Relaxed structures: KMnF3

In KMnF3, the spins of the Mn atoms were started parallel, alternating in sign from one plane of Mn to the next, or absent. Indices refer to the conventional cell of the ordered crystal (Pm-3m). The atoms, the lattice and the sizes of the moments relaxed in each state.

KMnF3 (Pm-3m), spins ferromagnetic, relaxed in PBEsol (Quantum ESPRESSO):
{"group": "Pm-3m", "cell": {"a": 4.177}, "sites": [["F", "3c", 0, 0.5, 0.5], ["K", "1a", 0, 0, 0], ["Mn", "1b", 0.5, 0.5, 0.5]]}

KMnF3 (started in Pm-3m), spins alternating (001) planes, relaxed in PBEsol (Quantum ESPRESSO):
{"group": "P4/mmm", "cell": {"a": 4.174, "c": 4.161}, "sites": [["F", "1c", 0.5, 0.5, 0], ["F", "2e", 0, 0.5, 0.5], ["K", "1a", 0, 0, 0], ["Mn", "1d", 0.5, 0.5, 0.5]]}

KMnF3 (started in Pm-3m), spins alternating (110) planes, relaxed in PBEsol (Quantum ESPRESSO):
{"group": "P4/mmm", "cell": {"a": 4.163, "c": 4.172}, "sites": [["F", "1c", 0.5, 0.5, 0], ["F", "2e", 0, 0.5, 0.5], ["K", "1a", 0, 0, 0], ["Mn", "1d", 0.5, 0.5, 0.5]]}

KMnF3 (Pm-3m), spins alternating (111) planes, relaxed in PBEsol (Quantum ESPRESSO):
{"group": "Pm-3m", "cell": {"a": 4.16}, "sites": [["F", "3c", 0, 0.5, 0.5], ["K", "1a", 0, 0, 0], ["Mn", "1b", 0.5, 0.5, 0.5]]}

KMnF3 (Pm-3m), no spin, relaxed in PBEsol (Quantum ESPRESSO):
{"group": "Pm-3m", "cell": {"a": 3.939}, "sites": [["F", "3c", 0, 0.5, 0.5], ["K", "1a", 0, 0, 0], ["Mn", "1b", 0.5, 0.5, 0.5]]}
